Relaxed surfaces of Co2Pd4Sc3Hf2In2Sb3 (I-4m2)

Miller indices refer to the conventional cell with roughly a = 4.5 Å, c = 31.7 Å. A slab's termination, or an adsorbate's site, needn't be the most stable one. Unless it was free, the lattice is the bulk crystal's, which may come from another functional.

A (001) slab (4 Co, 4 Hf, 4 In, 8 Pd, 6 Sb and 6 Sc atoms), relaxed in r2SCAN+rVV10 with the first 18 atoms held:
32
Lattice="6.3047 0 0 0 6.3476 0 0 0 30.7234" pbc="T T F"
Sb 1.576 1.587 12.242
Sb 4.729 4.761 12.242
Hf 4.729 1.587 12.268
Hf 1.576 4.761 12.268
Pd 0 0 13.713
Pd 3.152 3.174 13.713
Sc 1.576 1.587 15.399
In 4.729 1.587 15.416
In 1.576 4.761 15.416
Sc 4.729 4.761 15.399
Co 0 0 16.959
Co 3.152 0 16.959
Co 0 3.174 16.959
Co 3.152 3.174 16.959
In 1.576 1.587 18.501
Sc 4.729 1.587 18.519
Sc 1.576 4.761 18.519
In 4.729 4.761 18.501
Pd 3.152 3.174 7.913
Sb 4.82 1.493 9.012
Sb 1.485 4.854 9.012
Sc 1.52 1.528 9.157
Sc 4.784 4.82 9.157
Pd 3.152 0 10.727
Pd 0 3.174 10.725
Pd 0 0 20.148
Pd 3.152 3.174 20.146
Hf 1.539 1.626 21.557
Hf 4.766 4.722 21.557
Sb 4.851 1.712 21.862
Sb 1.454 4.636 21.862
Pd 3.152 0 22.897

A (001) slab (4 Co, 4 Hf, 4 In, 8 Pd, 6 Sb and 6 Sc atoms), relaxed in r2SCAN+rVV10 with the first 12 atoms held:
32
Lattice="6.3047 0 0 0 6.3476 0 0 0 29.0375" pbc="T T F"
Pd 3.152 0 12.306
Pd 0 3.174 12.306
Sb 1.576 1.587 13.777
Hf 4.729 1.587 13.75
Hf 1.576 4.761 13.75
Sb 4.729 4.761 13.777
Pd 0 0 15.325
Pd 3.152 3.174 15.325
Sc 1.576 1.587 16.922
Sb 4.729 1.587 16.922
Sb 1.576 4.761 16.922
Sc 4.729 4.761 16.922
Sc 4.729 1.587 7.545
Sc 1.576 4.761 7.545
In 1.576 1.587 7.552
In 4.729 4.761 7.552
Co 0 0 8.995
Co 3.152 3.174 8.995
Co 3.152 0 9.062
Co 0 3.174 9.062
Sc 1.576 1.587 10.636
In 4.729 1.587 10.603
In 1.576 4.761 10.603
Sc 4.729 4.761 10.636
Pd 3.152 0 18.518
Pd 0 3.174 18.518
Hf 4.729 1.587 20.001
Hf 1.576 4.761 20.001
Sb 1.576 1.587 20.181
Sb 4.729 4.761 20.181
Pd 0 0 21.442
Pd 3.152 3.174 21.442

A (1 1 10) slab (12 Co, 12 Hf, 12 In, 24 Pd, 18 Sb and 18 Sc atoms), relaxed in r2SCAN+rVV10:
96
Lattice="6.3476 0 0 0 22.2634 0 0 0 26.2749" pbc="T T F"
Sb 1.46 8.923 7.356
Sb 1.544 13.385 7.43
Sb 1.483 17.827 7.375
In 1.663 0.063 7.549
Sc 4.772 13.381 7.539
Sc 4.695 0.199 7.605
In 1.551 4.451 7.633
Pd 3.172 6.746 7.612
Pd 3.202 11.084 7.64
Pd 3.247 15.668 7.64
Hf 4.795 17.823 7.602
Sc 4.761 4.351 7.652
Hf 4.75 8.879 7.679
Pd 3.192 19.991 7.677
Co 3.013 2.306 7.8
Co 0.176 2.206 7.873
Hf 1.592 11.134 9.699
Sc 1.607 15.592 9.687
Hf 1.59 20.039 9.72
Co 0.013 4.498 9.807
Co 3.197 4.504 9.816
Sc 1.621 6.74 9.781
In 4.783 6.658 9.832
Pd 6.344 8.978 9.764
Sb 4.773 11.16 9.77
Pd 6.334 13.36 9.799
Sb 4.781 15.6 9.796
Pd 6.346 17.844 9.787
Sb 4.767 20.057 9.773
Pd 6.32 22.22 9.82
Sc 1.597 2.276 9.94
In 4.743 2.277 9.86
Pd 3.163 11.208 11.917
Hf 4.767 0.028 12.017
In 1.594 4.516 12.031
Sc 4.776 4.483 12.047
Co 0.02 6.716 12.031
Co 3.182 6.701 12.025
Sc 4.759 8.915 12.027
Sb 1.593 13.382 11.965
Hf 4.745 13.354 11.999
Pd 3.172 15.591 12.029
Sb 1.584 17.825 12.016
Sc 4.756 17.832 12.013
Pd 3.172 20.074 11.992
Sb 1.575 22.26 12.026
In 1.593 8.908 12.058
Pd 3.184 2.171 12.169
Pd 0.01 13.452 14.105
Pd 6.346 0.032 14.245
Sc 1.585 6.708 14.247
In 4.767 6.715 14.216
Co 0.008 8.922 14.249
Co 3.194 8.907 14.243
Sc 1.603 11.14 14.227
In 4.768 11.108 14.243
Sb 4.749 15.626 14.247
Sb 4.767 2.241 14.309
Hf 1.571 2.269 14.275
Hf 1.593 15.595 14.257
Pd 6.346 17.813 14.281
Sc 1.582 20.054 14.26
Sb 4.757 20.061 14.257
Pd 6.337 4.415 14.357
Sc 4.771 13.347 16.334
In 1.61 8.965 16.442
In 1.57 13.346 16.414
Sb 1.607 0.023 16.477
Pd 3.16 2.263 16.475
Sb 1.6 4.463 16.504
Pd 3.17 6.645 16.51
Sc 4.795 8.883 16.492
Co 0.023 11.119 16.458
Co 3.186 11.125 16.466
Pd 3.147 15.666 16.453
Sb 1.593 17.829 16.501
Pd 3.172 20.042 16.486
Sc 4.781 0.03 16.586
Hf 4.766 4.489 16.575
Hf 4.763 17.847 16.554
Co 3.35 13.417 18.401
Co 6.187 13.318 18.474
Pd 0.028 4.539 18.634
Hf 1.576 6.744 18.595
In 4.724 11.173 18.641
Sc 1.588 11.272 18.622
Pd 0.018 17.897 18.596
Pd 0.073 22.217 18.634
Sc 1.597 2.241 18.734
Pd 6.345 8.877 18.662
Sc 1.522 15.425 18.668
In 4.837 15.56 18.725
Hf 1.622 20.063 18.672
Sb 4.717 2.237 18.843
Sb 4.633 6.7 18.918
Sb 4.654 20.059 18.901

A (101) slab (12 Co, 12 Hf, 12 In, 24 Pd, 18 Sb and 18 Sc atoms), relaxed in r2SCAN+rVV10 with the first 32 atoms held:
96
Lattice="8.9466 0 0 -2.2215 15.8816 0 0 0 27.8412" pbc="T T F"
Sb 2.176 3.41 11.929
Sb 6.649 3.41 11.929
Pd -0.061 4.942 12.147
Pd 4.413 4.942 12.147
Sc 2.176 6.523 12.371
Sc 6.649 6.523 12.371
Sb 2.176 9.637 12.814
Sb 6.649 9.637 12.814
Pd -0.061 11.093 13.021
Pd 4.413 11.093 13.021
Sc 2.176 12.762 13.259
Sc 6.649 12.762 13.259
Co -0.061 14.307 13.479
Co 4.413 14.307 13.479
In 2.176 15.834 13.696
In 6.649 15.834 13.696
Pd 2.161 1.639 13.936
Pd 6.634 1.639 13.936
Hf -0.076 3.069 14.139
Hf 4.398 3.069 14.139
Sb -0.076 6.208 14.586
Sb 4.398 6.208 14.586
Pd 2.161 7.79 14.811
Pd 6.634 7.79 14.811
Hf -0.076 9.348 15.032
Hf 4.398 9.348 15.032
In -0.076 12.465 15.476
In 4.398 12.465 15.476
Co 2.161 13.992 15.693
Co 6.634 13.992 15.693
Sc -0.076 15.536 15.913
Sc 4.398 15.536 15.913
Sb 2.201 4.137 7.551
Sb 6.674 4.137 7.551
Pd -0.038 5.64 7.962
Pd 4.436 5.64 7.962
Sc 2.196 7.176 8.022
Sc 6.669 7.176 8.022
Sb 2.198 10.177 8.248
Sb 6.671 10.177 8.248
Pd -0.034 11.802 8.63
Pd 4.439 11.802 8.63
Sc 2.201 13.307 9.001
Sc 6.674 13.307 9.001
In -0.022 0.496 9.254
In 4.451 0.496 9.254
Co 0.028 14.956 9.257
Co 4.501 14.956 9.257
Pd 2.196 2.129 9.467
Pd 6.669 2.129 9.467
Hf -0.038 3.632 9.653
Hf 4.435 3.632 9.653
Sb -0.051 6.911 10.221
Sb 4.422 6.911 10.221
Pd 2.186 8.439 10.429
Pd 6.659 8.439 10.429
Hf -0.05 10.043 10.486
Hf 4.424 10.043 10.486
In -0.044 13.085 11.105
In 4.429 13.085 11.105
Co 2.19 14.597 11.308
Co 6.663 14.597 11.308
Sc 2.168 0.287 11.533
Sc 6.642 0.287 11.533
Sb 2.147 2.774 16.383
Sb 6.621 2.774 16.383
Pd -0.088 4.303 16.552
Pd 4.385 4.303 16.552
Sc 2.15 5.867 16.881
Sc 6.623 5.867 16.881
Sb 2.153 8.978 17.247
Sb 6.626 8.978 17.247
Pd -0.085 10.446 17.476
Pd 4.388 10.446 17.476
Sc 2.147 12.117 17.599
Sc 6.62 12.117 17.599
Co -0.1 13.65 17.899
Co 4.373 13.65 17.899
In 2.128 15.234 18.093
In 6.601 15.234 18.093
Pd 2.116 1.053 18.467
Pd 6.59 1.053 18.467
Hf -0.116 2.512 18.599
Hf 4.358 2.512 18.599
Sb -0.092 5.462 19.157
Sb 4.382 5.462 19.157
Pd 2.145 7.178 19.195
Pd 6.618 7.178 19.195
Hf -0.092 8.619 19.391
Hf 4.381 8.619 19.391
Co 2.096 13.253 19.885
Co 6.569 13.253 19.885
In -0.128 11.771 20.002
In 4.345 11.771 20.002
Sc -0.131 14.812 20.188
Sc 4.342 14.812 20.188

A (118) slab (12 Co, 12 Hf, 12 In, 24 Pd, 18 Sb and 18 Sc atoms, net moment 0.1 μB), relaxed in r2SCAN+rVV10 with the first 40 atoms held:
96
Lattice="6.3047 0 0 -3.1524 20.2087 0 0 0 29.5848" pbc="T T F"
Sb 1.576 15.813 11.945
Hf -1.576 15.833 11.962
Pd 3.152 13.612 12.207
Sc -1.576 11.372 12.439
Sb 1.576 11.372 12.439
Pd 3.152 9.133 12.67
Sb 1.576 6.932 12.933
Hf 4.729 6.911 12.916
Pd 3.152 4.79 13.243
In 1.576 2.468 13.408
Sc 4.729 2.482 13.419
Co 0 0.271 13.673
Co 3.152 0.271 13.673
In -1.576 18.283 13.939
Sc 1.576 18.269 13.928
Pd 0 15.96 14.104
Sb -1.576 13.819 14.414
Hf 1.576 13.84 14.431
Pd 0 11.618 14.677
Sc 1.576 9.378 14.908
Sb 4.729 9.378 14.908
Pd 0 7.139 15.139
Hf 1.576 4.917 15.385
Sb 4.729 4.938 15.402
Pd 0 2.796 15.712
Sc 1.576 0.488 15.888
In 4.729 0.474 15.877
Co 0 18.486 16.143
Co 3.152 18.486 16.143
Sc -1.576 16.275 16.397
In 1.576 16.289 16.408
Pd 3.152 13.967 16.573
Hf -1.576 11.846 16.9
Sb 1.576 11.825 16.883
Pd 3.152 9.624 17.146
Sb 1.576 7.385 17.377
Sc 4.729 7.385 17.377
Pd 3.152 5.145 17.609
Sb 1.576 2.944 17.871
Hf 4.729 2.923 17.855
Sb 1.482 15.4 7.488
Sc -1.767 15.401 7.702
Sb 1.441 10.879 7.812
Pd 3.173 13.054 7.863
Hf -1.577 10.914 8.052
Pd 3.148 8.764 8.342
In 1.636 6.41 8.429
Sc 4.672 6.34 8.548
Co 3.078 4.211 8.863
Co 0.133 4.32 8.891
In 1.599 2.04 9.018
Sc 4.772 2.086 9.023
Pd 0.081 19.927 9.234
Sb -1.634 17.838 9.326
Hf 1.611 17.719 9.444
Pd -0.055 15.594 9.816
Sc 1.565 13.357 9.904
Sb -1.581 13.348 10.001
Pd -0.013 11.121 10.223
Hf 1.578 8.926 10.396
Sb 4.728 8.913 10.448
Pd -0.015 6.764 10.739
In 4.75 4.439 10.967
Sc 1.609 4.468 11.012
Co 0.05 2.231 11.178
Co 3.189 2.237 11.212
Sc -1.53 20.204 11.433
In 4.77 0.064 11.45
Pd 3.149 17.955 11.631
Pd 3.136 0.784 18.138
In -1.556 18.668 18.347
Sc 1.601 18.773 18.379
Co 0.038 16.527 18.642
Co 3.166 16.517 18.606
In -1.57 14.327 18.845
Sc 1.595 14.294 18.801
Pd -0.029 12.01 19.076
Hf 1.548 9.85 19.395
Sb 4.707 9.877 19.355
Pd -0.036 7.652 19.568
Sc 1.537 5.424 19.837
Sb 4.732 5.324 19.922
Pd 0.012 3.09 19.988
Hf 1.55 0.912 20.232
Sb 4.586 1.006 20.537
Pd 3.137 19.023 20.554
Sc -1.566 16.667 20.792
In 1.56 16.709 20.812
Co 0.104 14.446 20.916
Co 3.059 14.561 20.945
Sc -1.659 12.445 21.274
In 1.605 12.375 21.395
Pd 3.101 10.041 21.452
Hf 4.669 7.91 21.658
Pd 3.06 5.947 21.918
Sb 1.327 7.979 22.042
